Relaxed structures from a DFT study of interstitial Ni in YAl3N4 (Cm)

They can include metastable forms and reference structures, such as a clean host or a free molecule. Learned potentials proposed many of the starting structures, and made any amorphous part.

A periodic cell (Al54N72NiY18, charge +2, atomic moments summing to 1.8 μB), relaxed in r2SCAN:
145
Lattice="-6.4205 -3.2708 -10.0826 -5.9223 -11.4476 0.0128 -11.8446 6.5415 0.0256" pbc="T T T"
Y -12.375 -11.477 -10.04
Y -18.248 -9.818 -10.046
Y -18.23 -6.52 -10.02
Y -6.448 -3.28 -10.032
Y -18.325 -3.237 -10.044
N -9.836 -8.06 -8.755
N -12.489 -6.55 -8.785
N -12.14 -13.102 -8.68
N -12.237 -9.827 -8.721
N -18.111 -8.183 -8.708
N -9.828 -5.035 -8.75
N -18.111 -4.847 -8.686
N -12.199 -3.262 -8.73
N -17.905 -1.605 -8.727
N -12.141 -0.014 -8.721
N -17.88 1.613 -8.722
N -15.454 -9.825 -8.598
N -21.28 -8.136 -8.555
N -15.544 -6.543 -8.589
N -15.383 -3.297 -8.592
N -9.487 -1.684 -8.582
N -15.293 -0.002 -8.611
N -21.345 -4.848 -8.535
Ni -8.583 -6.55 -8.346
Al -16.174 -1.633 -8.074
Al -16.155 1.64 -8.062
Al -10.54 -9.773 -7.985
Al -16.427 -8.199 -7.953
Al -10.888 -6.545 -7.97
Al -10.51 -3.304 -7.99
Al -10.458 -0.024 -7.975
Al -22.283 -6.51 -7.916
Al -16.414 -4.896 -7.938
Al -13.711 -9.809 -7.607
Al -19.546 -8.154 -7.573
Al -13.847 -6.548 -7.598
Al -19.575 -4.887 -7.569
Al -13.651 -3.301 -7.605
Al -7.719 -1.634 -7.605
Al -13.575 -0.011 -7.582
Al -6.843 -4.823 -7.157
Al -18.691 -1.721 -7.126
N -13.548 -11.451 -6.623
N -13.627 -8.184 -6.603
N -19.439 -6.523 -6.598
N -7.474 -6.539 -6.632
N -13.58 -4.911 -6.614
N -7.493 -3.219 -6.553
N -13.563 -1.654 -6.619
N -13.571 1.634 -6.614
N -19.344 -3.313 -6.493
N -11.081 -9.765 -6.118
N -17.003 -8.206 -6.086
N -11.157 -6.545 -6.106
N -11.059 -3.294 -6.116
N -17.068 -1.66 -6.069
N -5.052 -1.563 -6.067
N -11.074 -0.017 -6.107
N -17.066 1.662 -6.068
N -16.914 -4.952 -6.04
Al -11.942 -11.405 -5.588
Al -12.015 -8.178 -5.57
Al -17.839 -6.566 -5.563
Al -11.98 -4.898 -5.571
Al -11.944 -1.653 -5.583
Al -11.951 1.617 -5.577
Al -5.934 -6.543 -5.361
Al -17.813 -3.434 -5.371
Al -5.964 -3.091 -5.434
Y -9.144 -9.796 -5.057
Y -9.163 -6.548 -5.138
Y -9.114 -3.276 -5.055
Y -15.093 -8.186 -4.97
Y -15.06 -1.672 -5.017
Y -9.134 -0.011 -5.031
Y -15.066 1.655 -5.009
Y -20.888 -6.507 -4.95
Y -14.992 -4.916 -4.946
N -8.98 -11.387 -3.662
N -8.996 -8.139 -3.729
N -9.003 -4.949 -3.741
N -9.013 -1.655 -3.686
N -14.95 -0.013 -3.701
N -9.01 1.605 -3.668
N -14.915 -6.555 -3.62
N -12.269 -4.901 -3.556
N -14.927 -3.253 -3.618
N -12.266 -1.636 -3.555
N -6.34 0.012 -3.582
N -14.909 3.266 -3.646
N -12.261 -8.182 -3.55
N -6.321 -6.554 -3.5
N -18.179 -6.543 -3.514
N -18.147 -3.289 -3.451
N -6.34 -3.249 -3.535
N -12.264 1.625 -3.542
Al -7.297 -11.449 -2.886
Al -7.322 -8.19 -2.913
Al -13.201 -6.545 -2.909
Al -7.325 -4.906 -2.928
Al -13.205 -3.258 -2.893
Al -7.316 -1.613 -2.925
Al -13.232 -0.007 -2.934
Al -7.299 1.629 -2.945
Al -13.2 3.259 -2.912
Al -10.476 -8.173 -2.586
Al -10.476 -4.917 -2.587
Al -4.58 -3.258 -2.596
Al -10.491 -1.651 -2.567
Al -4.576 0.023 -2.607
Al -10.485 1.606 -2.562
Al -16.398 -6.527 -2.53
Al -16.382 -3.266 -2.482
Al -16.382 -0.011 -2.519
N -4.468 -4.891 -1.653
N -4.461 -1.622 -1.663
N -10.361 -9.806 -1.587
N -10.36 -6.547 -1.601
N -10.36 -3.29 -1.595
N -10.391 -0.021 -1.557
N -10.337 3.26 -1.594
N -16.279 -4.906 -1.507
N -16.277 -1.623 -1.517
N -7.875 -8.197 -1.069
N -7.881 -4.919 -1.088
N -7.873 -1.634 -1.077
N -13.824 0.027 -1.071
N -7.865 1.621 -1.084
N -13.761 -6.531 -1.047
N -13.756 -3.247 -1.025
N -1.951 -0.026 -1.05
N -13.78 3.271 -1.013
Al -8.757 -6.552 -0.559
Al -2.893 -4.891 -0.619
Al -8.745 -3.277 -0.554
Al -2.889 -1.641 -0.616
Al -8.752 -0.016 -0.567
Al -8.699 3.271 -0.604
Al -8.759 -9.831 -0.547
Al -14.633 -4.886 -0.523
Al -14.662 -1.62 -0.507
Y -5.942 -4.932 -0.009
Y -5.93 -1.622 -0.009
Y -5.943 1.641 0.007
Y -11.793 3.281 0.002

A periodic cell (Al54N72NiY18), relaxed in r2SCAN:
145
Lattice="-6.4205 -3.2708 -10.0826 -5.9223 -11.4476 0.0128 -11.8446 6.5415 0.0256" pbc="T T T"
Y -6.465 -3.326 -10.051
Y -18.183 -6.526 -10.042
Y -18.288 -3.253 -10.035
Y -18.409 -0.047 -9.934
N -9.934 -8.153 -8.905
N -9.926 -4.886 -8.898
N -12.265 -9.892 -8.763
N -12.416 -6.517 -8.795
N -12.229 -3.172 -8.758
N -12.12 -13.125 -8.722
N -18.071 -8.184 -8.719
N -18.05 -4.881 -8.696
N -17.755 -1.676 -8.718
N -12.104 0.007 -8.732
N -17.83 1.6 -8.738
N -15.435 -9.823 -8.62
N -21.241 -8.146 -8.554
N -15.49 -6.558 -8.61
N -15.323 -3.33 -8.601
N -9.461 -1.652 -8.618
N -15.228 0 -8.59
N -21.305 -4.87 -8.541
Al -10.552 -9.791 -8.051
Al -10.728 -6.435 -8.063
Al -10.511 -3.274 -8.07
Al -16.071 -1.655 -8.057
Al -16.136 1.629 -8.053
Al -16.383 -8.202 -7.966
Al -10.423 -0.019 -7.994
Ni -8.606 -7.349 -7.896
Al -22.267 -6.524 -7.947
Al -16.349 -4.918 -7.941
Al -13.704 -9.829 -7.634
Al -19.508 -8.166 -7.581
Al -13.776 -6.542 -7.624
Al -19.51 -4.93 -7.574
Al -13.628 -3.294 -7.614
Al -7.699 -1.65 -7.638
Al -13.53 0 -7.585
Al -6.859 -4.9 -7.201
Al -18.596 -1.812 -7.127
N -13.549 -11.471 -6.637
N -13.603 -8.192 -6.638
N -19.386 -6.555 -6.606
N -7.346 -6.591 -6.58
N -13.553 -4.901 -6.623
N -7.471 -3.256 -6.609
N -13.536 -1.643 -6.623
N -13.518 1.635 -6.616
N -19.206 -3.432 -6.462
N -11.081 -9.773 -6.168
N -11.03 -3.282 -6.151
N -16.956 -8.221 -6.094
N -11.147 -6.516 -6.147
N -5.048 -1.566 -6.104
N -11.038 -0.022 -6.117
N -17.019 1.654 -6.101
N -16.82 -5.006 -6.035
N -16.973 -1.719 -6.049
Al -11.933 -11.403 -5.618
Al -11.98 -8.158 -5.631
Al -17.796 -6.583 -5.558
Al -11.942 -4.892 -5.607
Al -11.907 -1.657 -5.603
Al -11.91 1.614 -5.575
Al -5.937 -3.124 -5.493
Al -17.734 -0.036 -5.354
Al -17.717 -3.483 -5.349
Y -9.1 -9.753 -5.177
Y -9.131 -6.536 -5.219
Y -9.077 -3.277 -5.093
Y -15.05 -8.175 -4.985
Y -20.874 -6.476 -4.994
Y -14.996 -1.68 -4.993
Y -9.11 0.009 -5.02
Y -15.032 1.643 -5.033
Y -14.922 -4.943 -4.921
N -8.984 -8.132 -3.786
N -8.972 -4.945 -3.771
N -8.978 -11.324 -3.733
N -8.99 -1.656 -3.709
N -14.917 -0.011 -3.7
N -9.032 1.637 -3.657
N -14.9 3.287 -3.726
N -12.256 -8.174 -3.575
N -14.925 -6.583 -3.579
N -12.261 -4.905 -3.564
N -14.903 -3.276 -3.603
N -6.33 -3.252 -3.592
N -12.246 -1.644 -3.569
N -6.351 0.034 -3.62
N -12.249 1.629 -3.558
N -6.284 -6.568 -3.511
N -18.171 -6.533 -3.537
N -18.105 -3.289 -3.445
Al -7.313 -8.185 -2.958
Al -7.287 -4.913 -2.95
Al -7.307 1.646 -2.958
Al -7.304 -11.426 -2.923
Al -13.195 -6.56 -2.897
Al -13.179 -3.265 -2.889
Al -7.282 -1.618 -2.947
Al -13.201 0 -2.936
Al -13.206 3.276 -2.932
Al -4.563 -3.244 -2.655
Al -4.568 0.05 -2.665
Al -10.45 -8.167 -2.63
Al -10.441 -4.922 -2.62
Al -10.458 -1.656 -2.58
Al -16.419 -6.55 -2.491
Al -16.359 -3.271 -2.472
Al -16.366 -0.006 -2.54
Al -10.494 1.632 -2.525
N -4.471 -1.6 -1.755
N -4.465 -4.875 -1.719
N -10.365 -9.794 -1.619
N -10.336 -6.543 -1.623
N -10.316 -3.299 -1.617
N -10.372 -0.037 -1.565
N -16.262 -4.902 -1.492
N -16.236 -1.615 -1.523
N -10.439 3.262 -1.49
N -7.878 -8.194 -1.118
N -7.821 -4.921 -1.101
N -7.829 -1.635 -1.1
N -13.782 0.036 -1.087
N -1.95 -0.005 -1.105
N -7.897 1.637 -1.098
N -13.819 3.295 -1.119
N -13.759 -6.546 -1.033
N -13.724 -3.25 -1.021
Al -2.888 -4.869 -0.667
Al -8.759 -9.827 -0.585
Al -8.721 -6.541 -0.586
Al -8.685 -3.281 -0.574
Al -2.909 -1.627 -0.639
Al -8.725 -0.031 -0.57
Al -8.757 3.274 -0.563
Al -14.62 -4.89 -0.511
Al -14.628 -1.606 -0.509
Y -5.962 -8.239 -0.014
Y -11.805 -6.541 0.019
Y -5.851 -4.927 0.013
Y -5.85 -1.572 -0.005
Y -5.961 1.69 -0.034

A periodic cell (Al54N72NiY18, charge +1, atomic moments summing to 0.9 μB), relaxed in r2SCAN:
145
Lattice="-6.4205 -3.2708 -10.0826 -5.9223 -11.4476 0.0128 -11.8446 6.5415 0.0256" pbc="T T T"
Y -12.38 -11.486 -10.062
Y -18.246 -9.819 -10.053
Y -18.212 -6.52 -10.03
Y -6.452 -3.292 -10.039
Y -18.313 -3.229 -10.05
Y -18.332 0.007 -10.008
N -9.882 -8.068 -8.813
N -12.506 -6.55 -8.792
N -9.869 -5.032 -8.812
N -12.127 -13.104 -8.698
N -12.251 -9.848 -8.735
N -18.093 -8.184 -8.722
N -18.095 -4.846 -8.698
N -12.201 -3.248 -8.742
N -17.835 -1.623 -8.733
N -12.115 -0.015 -8.731
N -17.809 1.627 -8.734
N -15.447 -9.828 -8.608
N -21.248 -8.124 -8.559
N -15.542 -6.545 -8.594
N -15.356 -3.31 -8.599
N -9.471 -1.687 -8.596
N -15.247 -0.004 -8.601
N -21.333 -4.845 -8.544
Ni -8.634 -6.554 -8.059
Al -16.128 -1.639 -8.076
Al -16.109 1.644 -8.064
Al -10.539 -9.751 -8.023
Al -16.414 -8.203 -7.962
Al -10.88 -6.546 -8.005
Al -10.498 -3.331 -8.027
Al -10.437 -0.033 -7.985
Al -22.271 -6.504 -7.932
Al -16.401 -4.896 -7.943
Al -13.712 -9.816 -7.618
Al -19.524 -8.145 -7.581
Al -13.846 -6.55 -7.601
Al -19.559 -4.881 -7.583
Al -13.638 -3.307 -7.612
Al -7.705 -1.641 -7.618
Al -13.545 -0.013 -7.587
Al -6.807 -4.837 -7.186
Al -18.653 -1.716 -7.147
N -13.551 -11.459 -6.63
N -13.635 -8.193 -6.607
N -19.42 -6.515 -6.61
N -7.388 -6.543 -6.574
N -13.584 -4.911 -6.609
N -7.468 -3.231 -6.578
N -13.542 -1.657 -6.625
N -13.545 1.637 -6.63
N -19.318 -3.309 -6.508
N -11.081 -9.759 -6.14
N -16.995 -8.206 -6.095
N -11.177 -6.548 -6.115
N -11.042 -3.307 -6.131
N -17.029 -1.676 -6.067
N -5.049 -1.554 -6.085
N -11.056 -0.022 -6.114
N -17.028 1.67 -6.075
N -16.899 -4.955 -6.045
Al -11.938 -11.399 -5.605
Al -12.017 -8.176 -5.583
Al -17.83 -6.563 -5.565
Al -11.976 -4.904 -5.581
Al -11.921 -1.664 -5.594
Al -11.935 1.614 -5.583
Al -5.941 -3.099 -5.455
Al -5.9 -6.546 -5.355
Al -17.794 -3.43 -5.38
Y -9.165 -6.545 -5.167
Y -9.135 -9.785 -5.093
Y -9.089 -3.279 -5.077
Y -15.094 -8.188 -4.97
Y -20.883 -6.493 -4.975
Y -15.032 -1.681 -5.017
Y -9.124 -0.006 -5.024
Y -15.038 1.643 -5.023
Y -14.988 -4.93 -4.934
N -8.998 -8.136 -3.75
N -8.995 -4.952 -3.755
N -8.981 -11.368 -3.687
N -9.004 -1.662 -3.699
N -14.94 -0.024 -3.703
N -9.027 1.616 -3.656
N -14.913 3.275 -3.698
N -12.267 -8.182 -3.552
N -14.931 -6.57 -3.601
N -12.27 -4.907 -3.556
N -14.92 -3.264 -3.616
N -6.34 -3.251 -3.561
N -12.259 -1.644 -3.564
N -6.35 0.021 -3.599
N -12.265 1.624 -3.559
N -6.305 -6.56 -3.497
N -18.178 -6.539 -3.53
N -18.14 -3.287 -3.458
Al -7.302 -11.447 -2.899
Al -7.322 -8.188 -2.931
Al -13.209 -6.552 -2.903
Al -7.311 -4.912 -2.937
Al -13.198 -3.264 -2.893
Al -7.303 -1.619 -2.934
Al -13.225 -0.006 -2.934
Al -7.309 1.635 -2.945
Al -13.212 3.264 -2.928
Al -10.472 -8.174 -2.598
Al -10.465 -4.921 -2.598
Al -4.572 -3.257 -2.627
Al -10.48 -1.658 -2.577
Al -4.576 0.026 -2.628
Al -16.415 -6.54 -2.506
Al -16.378 -3.265 -2.483
Al -16.374 -0.008 -2.525
Al -10.499 1.617 -2.541
N -4.467 -4.884 -1.687
N -4.467 -1.62 -1.706
N -10.365 -9.807 -1.598
N -10.356 -6.548 -1.609
N -10.343 -3.295 -1.604
N -10.385 -0.034 -1.565
N -16.276 -4.899 -1.506
N -16.264 -1.621 -1.52
N -10.4 3.259 -1.534
N -7.88 -8.201 -1.089
N -7.862 -4.923 -1.095
N -7.854 -1.636 -1.087
N -13.815 0.036 -1.076
N -1.953 -0.032 -1.067
N -7.882 1.627 -1.086
N -13.801 3.274 -1.094
N -13.77 -6.538 -1.041
N -13.743 -3.245 -1.027
Al -8.759 -9.84 -0.561
Al -8.748 -6.551 -0.57
Al -2.902 -4.865 -0.615
Al -8.721 -3.28 -0.562
Al -2.9 -1.663 -0.621
Al -8.743 -0.026 -0.571
Al -8.733 3.27 -0.581
Al -14.629 -4.883 -0.521
Al -14.65 -1.61 -0.511
Y -5.905 -4.934 -0.008
Y -5.892 -1.623 -0.01
Y -5.951 1.646 -0.006

A periodic cell (Al54N72NiY18, charge +3, atomic moments summing to 0.9 μB), relaxed in r2SCAN:
145
Lattice="-6.4205 -3.2708 -10.0826 -5.9223 -11.4476 0.0128 -11.8446 6.5415 0.0256" pbc="T T T"
Y -12.33 -4.941 -10.053
Y -12.351 -1.657 -10.059
Y -12.308 -14.616 -9.999
Y -12.307 -8.269 -9.996
N -18.084 -8.183 -8.73
N -12.169 -6.603 -8.724
N -18.091 -4.902 -8.728
N -12.176 -3.295 -8.721
N -18.081 -1.603 -8.724
N -12.184 -0.006 -8.735
N -18.097 1.704 -8.718
N -12.095 -12.928 -8.583
N -12.093 -9.96 -8.584
N -15.416 -9.821 -8.592
N -21.304 -8.224 -8.623
N -9.453 -8.122 -8.638
N -15.428 -6.547 -8.591
N -21.305 -4.904 -8.594
N -9.503 -4.905 -8.599
N -15.432 -3.271 -8.594
N -9.494 -1.632 -8.596
N -15.436 0.01 -8.602
Al -10.219 -9.714 -8.036
Al -16.402 -8.161 -7.971
Al -22.064 -6.634 -8.007
Al -10.462 -6.526 -7.982
Al -16.393 -4.901 -7.984
Al -10.488 -3.292 -7.971
Al -16.384 -1.63 -7.977
Al -10.504 -0.001 -7.985
Al -16.385 1.622 -7.976
Al -13.754 -9.772 -7.588
Al -19.526 -8.211 -7.595
Al -13.673 -6.541 -7.623
Al -19.511 -4.902 -7.577
Al -7.743 -4.896 -7.631
Al -13.666 -3.282 -7.614
Al -7.831 -1.671 -7.595
Al -19.52 -1.587 -7.59
Al -13.665 -0.01 -7.618
Ni -11.684 -11.444 -7.435
N -13.491 -11.445 -6.563
N -13.55 -8.185 -6.631
N -19.505 -6.554 -6.627
N -7.602 -6.508 -6.637
N -13.535 -4.926 -6.635
N -7.623 -3.256 -6.637
N -19.498 -3.247 -6.63
N -13.545 -1.646 -6.636
N -13.536 1.621 -6.633
N -5.14 -1.487 -6.157
N -11.07 -9.956 -6.15
N -16.981 -8.173 -6.109
N -11.034 -6.578 -6.121
N -17.009 -4.901 -6.119
N -11.038 -3.286 -6.109
N -16.977 -1.622 -6.107
N -11.047 -0.007 -6.123
N -16.955 1.679 -6.109
Al -11.962 -8.165 -5.599
Al -17.865 -6.543 -5.584
Al -11.933 -4.919 -5.597
Al -17.858 -3.254 -5.59
Al -6.035 -3.276 -5.605
Al -11.939 -1.65 -5.604
Al -17.841 0.022 -5.582
Al -11.934 1.63 -5.599
Al -11.952 -11.447 -5.212
Y -9.112 -9.821 -5.008
Y -15.062 -8.174 -5.005
Y -9.106 -6.523 -5.023
Y -15.062 -4.906 -5.045
Y -9.125 -3.276 -5
Y -15.04 -1.634 -5.022
Y -9.155 -0.006 -5.011
Y -15.022 1.635 -5.014
Y -15.029 4.912 -4.978
N -8.988 -8.177 -3.694
N -14.917 -6.528 -3.676
N -8.959 -4.905 -3.654
N -14.911 -3.285 -3.681
N -8.978 -1.626 -3.667
N -14.902 0.002 -3.667
N -8.985 1.627 -3.68
N -14.908 3.269 -3.656
N -8.982 -11.442 -3.648
N -12.231 -8.202 -3.58
N -18.171 -6.537 -3.559
N -6.306 -6.53 -3.575
N -12.226 -4.917 -3.57
N -18.169 -3.265 -3.557
N -6.298 -3.241 -3.579
N -12.232 -1.644 -3.566
N -12.232 1.633 -3.571
N -6.317 0.002 -3.402
Al -7.277 -8.167 -2.973
Al -13.204 -6.536 -2.951
Al -13.195 -3.281 -2.956
Al -19.1 -4.903 -2.896
Al -7.254 -4.903 -2.923
Al -7.305 -1.657 -2.877
Al -13.186 -0.002 -2.944
Al -7.311 1.662 -2.887
Al -13.187 3.268 -2.932
Al -10.459 -8.176 -2.569
Al -16.402 -6.543 -2.563
Al -10.467 -4.907 -2.575
Al -16.395 -3.283 -2.588
Al -4.535 -3.26 -2.562
Al -10.471 -1.641 -2.559
Al -16.388 0.017 -2.579
Al -10.474 1.629 -2.566
Al -4.499 0.002 -2.495
N -10.332 -9.796 -1.557
N -10.341 -6.541 -1.589
N -16.307 -4.906 -1.555
N -4.446 -4.901 -1.568
N -10.329 -3.282 -1.583
N -16.264 -1.636 -1.6
N -4.394 -1.636 -1.562
N -10.346 -0.005 -1.584
N -10.35 3.271 -1.6
N -7.849 -8.17 -1.093
N -13.769 -6.549 -1.091
N -13.77 -3.28 -1.086
N -13.766 0.006 -1.076
N -1.876 0.016 -1.052
N -7.861 1.644 -1.053
N -13.747 3.278 -1.07
N -7.791 -4.913 -1.04
N -7.846 -1.645 -1.04
Al -8.731 -9.805 -0.555
Al -8.736 -6.532 -0.579
Al -14.642 -4.924 -0.604
Al -14.63 -1.636 -0.624
Al -14.627 1.657 -0.589
Al -8.741 3.275 -0.562
Al -8.723 -3.282 -0.538
Al -2.779 -1.633 -0.549
Al -8.739 -0.004 -0.542
Y -5.932 -8.171 -0.096
Y -11.852 -6.549 0.01
Y -11.84 -3.271 0.01
Y -11.838 0.023 0.022
Y -11.824 3.313 0.021

A periodic cell (Al27N36NiY9, charge +2, atomic moments summing to 1.9 μB), relaxed in r2SCAN:
73
Lattice="0 -9.8123 0 9.1326 0 5.0285 -8.6343 -4.9061 5.0669" pbc="T T T"
Y 0.002 -9.799 0.037
Y 0.006 -6.527 0.037
Y 0.005 -3.256 0.034
N 0.12 -8.164 1.379
N 0.14 -4.898 1.372
N 0.143 -1.616 1.377
Al 1.83 -8.162 2.108
Al 1.836 -4.879 2.119
Al 1.84 -1.632 2.122
Al -1.317 -8.164 2.546
Al -1.341 -4.901 2.471
Al -1.34 -1.613 2.474
N 4.702 -4.889 3.442
N -1.219 -3.258 3.447
N 4.704 -1.625 3.444
N -1.227 -9.809 3.499
N 4.752 -8.163 3.487
N -1.228 -6.517 3.498
N -4.688 -13.067 3.967
N 1.277 -11.432 3.987
N -4.639 -9.811 4.027
N 7.185 -9.731 3.972
N 1.278 -8.161 3.963
N 7.187 -6.587 3.97
N -4.64 -6.51 4.027
N 1.277 -4.892 3.986
Al -5.552 -11.429 4.504
Al 0.406 -9.794 4.477
Al -5.519 -8.162 4.542
Al 0.404 -6.531 4.476
Al -5.552 -4.894 4.504
Al 6.301 -4.884 4.482
Al 0.395 -3.256 4.465
Al 6.301 -1.624 4.484
Al 6.325 -8.161 4.806
Y -2.761 -3.256 4.962
Y 3.204 -11.431 5.071
Y -2.712 -9.826 5.109
Y 3.189 -8.16 5.061
Y -2.714 -6.501 5.107
Y 3.203 -4.9 5.071
N 3.372 -9.783 6.416
N -2.567 -8.163 6.417
N 3.369 -6.544 6.415
N 3.344 -3.259 6.398
N -2.529 -11.505 6.477
N 0.142 -9.748 6.526
N 0.142 -6.576 6.525
N 6.02 -4.9 6.518
N -2.528 -4.825 6.475
N 6.02 -1.613 6.522
N -5.831 -11.435 6.551
N -5.824 -8.163 6.56
N -5.828 -4.888 6.551
N 0.092 -3.257 6.551
N 6.022 -8.16 6.656
Al -0.702 -11.315 7.133
Al -0.701 -5.009 7.129
Al 5.047 -3.257 7.121
Al 5.05 -9.813 7.201
Al -0.859 -8.163 7.167
Al 5.047 -6.509 7.199
Al -4.124 -11.384 7.53
Al 1.912 -9.772 7.539
Al -4.064 -8.163 7.53
Al 1.912 -6.557 7.539
Al -4.124 -4.944 7.53
Al 1.903 -3.256 7.54
Ni -2.128 -13.072 7.63
N 1.967 -11.423 8.497
N 2.015 -8.165 8.533
N 1.968 -4.904 8.495
N -1.43 -8.159 9.029

A periodic cell (Al27N36NiY9, charge +2, atomic moments summing to 1.9 μB), relaxed in r2SCAN:
73
Lattice="0 -9.8123 0 9.1326 0 5.0285 -8.6343 -4.9061 5.0669" pbc="T T T"
N -0.006 -1.649 1.288
N 0.104 -8.15 1.359
N 0.103 -4.961 1.362
Al 1.804 -8.139 2.086
Al 1.805 -4.967 2.085
Al 1.815 -1.647 2.059
Al -1.365 -8.189 2.456
Al -1.367 -4.92 2.459
Al -1.305 -11.461 2.6
N 4.408 -1.648 3.129
N 4.689 -8.209 3.388
N 4.689 -4.897 3.39
N -1.219 -9.8 3.493
N -1.244 -6.556 3.454
N -1.218 -3.309 3.496
N -4.658 -6.553 3.936
N 1.263 -1.646 3.91
N -4.624 -9.812 3.99
N 1.282 -8.181 3.953
N 1.282 -4.924 3.953
N -4.625 -3.289 3.992
N 7.255 -3.205 3.999
N 7.255 -0.089 4
Al -5.541 -8.196 4.411
Al 6.297 -8.205 4.448
Al 0.389 -6.553 4.448
Al -5.537 -4.909 4.409
Al -5.518 -11.457 4.51
Al 0.409 -9.815 4.46
Al 6.297 -4.9 4.452
Al 0.411 -3.291 4.463
Y 3.213 -8.202 5.036
Y -2.751 -6.553 5.009
Y 9.09 -6.554 5.007
Y 3.21 -4.907 5.038
Y 3.253 -1.645 4.972
Al 6.814 -1.647 5.026
Y -8.477 -14.669 5.079
Y -2.702 -9.775 5.099
Y -8.481 -8.255 5.08
Y -2.704 -3.326 5.099
N 3.379 -6.553 6.348
N -2.576 -11.458 6.37
N 3.383 -9.859 6.36
N -5.953 -8.228 6.417
N -5.952 -4.877 6.415
N 3.386 -3.246 6.359
N -5.824 -11.46 6.532
N 0.127 -9.858 6.499
N 6.018 -8.205 6.486
N -2.536 -8.115 6.512
N 0.116 -6.553 6.506
N -2.536 -4.987 6.512
N 6.015 -4.902 6.489
N 0.128 -3.247 6.499
N 6.042 -11.459 6.691
Al -0.874 -11.459 7.126
Al -0.71 -8.254 7.119
Al 5.069 -6.555 7.091
Al -0.709 -4.85 7.121
Al 5.049 -9.812 7.166
Al 5.051 -3.291 7.169
Al -4.238 -14.668 7.413
Al -4.236 -8.251 7.412
Al -4.06 -11.459 7.5
Al 1.913 -9.866 7.469
Al 1.906 -6.552 7.452
Al 1.914 -3.24 7.467
Ni -2.311 -6.551 7.793
N 2 -8.198 8.387
N 2.002 -4.905 8.387
N 2.008 -11.459 8.501
N -1.47 -11.457 8.983

A periodic cell (Al27N36NiY9), relaxed in r2SCAN:
73
Lattice="0 -9.8123 0 9.1326 0 5.0285 -8.6343 -4.9061 5.0669" pbc="T T T"
Y 0.009 -6.542 0.024
N 0.185 -8.235 1.283
N 0.18 -4.848 1.294
N 0.161 -1.643 1.28
N 2.83 -3.302 1.56
Al 1.847 -8.191 2.092
Al 1.842 -4.909 2.11
Al 1.837 -1.647 2.095
Al -1.275 -8.252 2.41
Al -1.287 -4.855 2.409
Al -1.303 -1.655 2.417
Al 4.529 -9.793 2.509
Al 4.557 -6.535 2.509
Al 4.555 -3.298 2.522
N -1.31 -6.555 3.286
N -1.155 -9.851 3.423
N -1.183 -3.263 3.432
N 4.638 -8.166 3.516
N 4.651 -4.911 3.536
N 4.698 -1.635 3.452
N 1.242 -8.159 3.936
N 1.24 -4.926 3.943
N -4.516 -9.938 4.024
N 7.111 -9.787 3.956
N -4.642 -6.616 4.044
N 7.194 -6.539 3.997
N -4.59 -3.295 3.999
N 1.301 -1.643 3.962
Al 0.3 -6.542 4.369
Al -5.494 -11.502 4.519
Al 0.424 -9.822 4.463
Al 6.279 -8.174 4.511
Al 6.303 -4.894 4.49
Al 0.398 -3.274 4.475
Al 6.302 -1.634 4.47
Al -5.368 -8.384 4.734
Al -5.418 -4.865 4.651
Y -2.669 -13 5.052
Y -2.605 -9.86 5.072
Y 3.136 -8.201 5.118
Y -2.608 -6.534 5.122
Y 3.225 -1.693 5.059
Y 3.128 -5.029 5.151
N -0.364 -6.545 6.198
N 3.401 -9.869 6.411
N -2.691 -8.233 6.4
N 3.728 -6.639 6.416
N -2.726 -4.818 6.387
N 3.386 -3.334 6.397
N 0.056 -13.041 6.518
N -5.827 -11.46 6.546
N -2.583 -11.436 6.491
N 6.135 -8.275 6.514
N 6.121 -4.869 6.501
N 6.045 -1.673 6.505
N 0.114 -9.788 6.556
N -5.824 -4.915 6.586
Al 5.113 -9.863 7.149
Al -0.954 -8.168 7.111
Al 5.417 -6.58 7.117
Al 5.093 -3.307 7.138
Al -0.871 -11.427 7.2
Ni 0.984 -5.851 7.242
Al -1.051 -4.817 7.161
Al 1.943 -9.876 7.544
Al 1.906 -3.328 7.503
Al 2.887 -6.728 8.002
N 2.02 -11.523 8.505
N 2.193 -4.977 8.521
N 2.263 -8.362 8.636
N -1.45 -8.169 8.982
Y 0.543 -8.155 9.972
Y 0.493 -4.936 9.975
